Relaxed surfaces of Ca5Ag2N4 (P4/ncc)

Miller indices refer to the conventional cell with roughly a = 8.1 Å, c = 12.9 Å. A slab's termination, or an adsorbate's site, needn't be the most stable one. Unless it was free, the lattice is the bulk crystal's, which may come from another functional.

A (100) slab with N added as an adsorbate (8 Ag, 20 Ca and 17 N atoms, net moment 1.3 μB), relaxed in RPBE with the first 23 atoms held:
45
Lattice="8.0806 0 0 0 13.5056 0 0 0 23.1006" pbc="T T F"
Ca 2.541 8.623 6.483
N 4.609 8.007 7.129
Ca 4.717 5.62 7.255
Ca 7.381 12.617 7.301
Ag 4.943 10.155 7.415
Ca 4.838 0.949 7.496
N 7.116 1.342 7.599
Ca 7.004 7.747 7.571
Ag 6.989 3.406 7.72
N 5.172 12.137 7.94
N 6.88 5.54 8.054
N 1.22 8.092 8.29
Ag 0.777 10.147 8.791
Ca 1.059 5.581 8.869
N 3.041 1.219 8.951
Ag 3.316 3.322 9.043
Ca 2.974 12.318 8.992
Ca 0.696 1.227 9.248
N 3.561 5.438 9.27
Ca 3.522 7.832 9.347
N 0.452 12.201 9.339
Ca 6.092 5.042 10.33
Ca 6.092 11.794 10.27
Ca 3.46 1.071 11.282
N 0.428 5.48 11.282
Ca 0.659 8 11.309
N 3.513 12.167 11.343
Ca 2.883 5.577 11.618
Ag 3.266 10.059 11.559
N 3.022 7.933 11.683
Ca 1.009 12.346 11.715
Ag 0.705 3.382 11.752
N 1.096 1.308 12.18
N 5.236 5.465 12.483
N 6.828 12.269 12.564
Ag 6.967 10.16 12.886
N 7.097 8.09 12.997
Ca 6.921 0.961 13.062
Ca 4.814 7.866 13.181
Ca 7.5 5.935 13.387
Ca 4.652 12.32 13.375
N 4.449 1.167 13.539
N 5.002 5.346 13.743
Ag 4.761 3.203 13.96
Ca 2.242 1.628 14.161

A (100) slab with N added as an adsorbate (8 Ag, 20 Ca and 17 N atoms, net moment 1 μB), relaxed in RPBE with the first 23 atoms held:
45
Lattice="8.0806 0 0 0 13.5056 0 0 0 23.1006" pbc="T T F"
Ca 2.541 8.623 6.483
N 4.609 8.007 7.129
Ca 4.717 5.62 7.255
Ca 7.381 12.617 7.301
Ag 4.943 10.155 7.415
Ca 4.838 0.949 7.496
N 7.116 1.342 7.599
Ca 7.004 7.747 7.571
Ag 6.989 3.406 7.72
N 5.172 12.137 7.94
N 6.88 5.54 8.054
N 1.22 8.092 8.29
Ag 0.777 10.147 8.791
Ca 1.059 5.581 8.869
N 3.041 1.219 8.951
Ag 3.316 3.322 9.043
Ca 2.974 12.318 8.992
Ca 0.696 1.227 9.248
N 3.561 5.438 9.27
Ca 3.522 7.832 9.347
N 0.452 12.201 9.339
Ca 6.092 5.042 10.33
Ca 6.092 11.794 10.27
N 0.486 5.481 11.25
Ca 3.41 1.066 11.282
Ca 0.691 7.982 11.285
N 3.526 12.218 11.329
Ag 3.257 10.088 11.502
Ca 2.975 5.585 11.611
N 3.031 8.005 11.633
Ca 1.009 12.342 11.737
Ag 0.745 3.396 11.764
N 1.117 1.307 12.233
N 6.819 12.307 12.543
N 5.227 5.545 12.551
Ag 7.033 10.176 12.87
N 7.169 8.141 12.986
Ca 6.911 0.98 13.056
Ca 4.878 7.778 13.052
Ca 7.455 5.92 13.291
Ca 4.669 12.044 13.338
Ag 5.149 3.719 13.393
N 4.382 0.772 13.825
N 4.36 1.988 14.184
Ca 2.075 1.636 14.286

A (100) slab with N added as an adsorbate (8 Ag, 20 Ca and 17 N atoms, net moment 1 μB), relaxed in RPBE with the first 23 atoms held:
45
Lattice="8.0806 0 0 0 13.5056 0 0 0 23.1006" pbc="T T F"
Ca 2.541 8.623 6.483
N 4.609 8.007 7.129
Ca 4.717 5.62 7.255
Ca 7.381 12.617 7.301
Ag 4.943 10.155 7.415
Ca 4.838 0.949 7.496
N 7.116 1.342 7.599
Ca 7.004 7.747 7.571
Ag 6.989 3.406 7.72
N 5.172 12.137 7.94
N 6.88 5.54 8.054
N 1.22 8.092 8.29
Ag 0.777 10.147 8.791
Ca 1.059 5.581 8.869
N 3.041 1.219 8.951
Ag 3.316 3.322 9.043
Ca 2.974 12.318 8.992
Ca 0.696 1.227 9.248
N 3.561 5.438 9.27
Ca 3.522 7.832 9.347
N 0.452 12.201 9.339
Ca 6.092 5.042 10.33
Ca 6.092 11.794 10.27
Ca 3.53 1.09 11.225
N 0.48 5.519 11.316
N 3.556 12.165 11.332
Ag 0.823 3.371 11.612
Ca 3.028 5.508 11.612
Ag 3.362 10.054 11.621
Ca 0.813 7.863 11.664
Ca 1.063 12.399 11.685
N 3.123 7.928 11.753
N 1.187 1.333 12.134
N 6.847 12.396 12.515
N 5.263 5.404 12.627
Ca 7.021 1.077 13.118
Ag 4.905 3.393 13.133
Ca 4.934 7.596 13.151
Ag 7.087 10.478 13.197
N 4.553 1.309 13.437
Ca 7.448 5.231 13.418
Ca 4.646 12.478 13.357
N 7.517 7.48 13.904
Ca 2.39 1.871 14.082
N 7.253 8.649 14.166

A (100) slab (8 Ag, 20 Ca and 16 N atoms), relaxed in RPBE with the first 23 atoms held:
44
Lattice="8.0806 0 0 0 13.5056 0 0 0 23.1006" pbc="T T F"
Ca 2.541 8.623 6.483
N 4.609 8.007 7.129
Ca 4.717 5.62 7.255
Ca 7.381 12.617 7.301
Ag 4.943 10.155 7.415
Ca 4.838 0.949 7.496
N 7.116 1.342 7.599
Ca 7.004 7.747 7.571
Ag 6.989 3.406 7.72
N 5.172 12.137 7.94
N 6.88 5.54 8.054
N 1.22 8.092 8.29
Ag 0.777 10.147 8.791
Ca 1.059 5.581 8.869
N 3.041 1.219 8.951
Ag 3.316 3.322 9.043
Ca 2.974 12.318 8.992
Ca 0.696 1.227 9.248
N 3.561 5.438 9.27
Ca 3.522 7.832 9.347
N 0.452 12.201 9.339
Ca 6.092 5.042 10.33
Ca 6.092 11.794 10.27
Ca 3.518 1.081 11.256
N 0.451 5.452 11.262
N 3.556 12.192 11.331
Ca 0.694 7.981 11.352
Ca 2.973 5.566 11.608
N 3.039 7.972 11.649
Ag 3.312 10.076 11.555
Ca 1.056 12.334 11.731
Ag 0.773 3.396 11.805
N 1.216 1.344 12.313
N 6.877 12.294 12.547
N 5.169 5.387 12.662
Ag 6.986 10.16 12.88
Ca 6.997 0.994 13.03
N 7.114 8.096 13.003
Ca 4.836 7.703 13.106
Ag 4.939 3.406 13.186
Ca 7.379 5.866 13.299
Ca 4.714 12.373 13.344
N 4.604 1.258 13.472
Ca 2.535 1.87 14.12
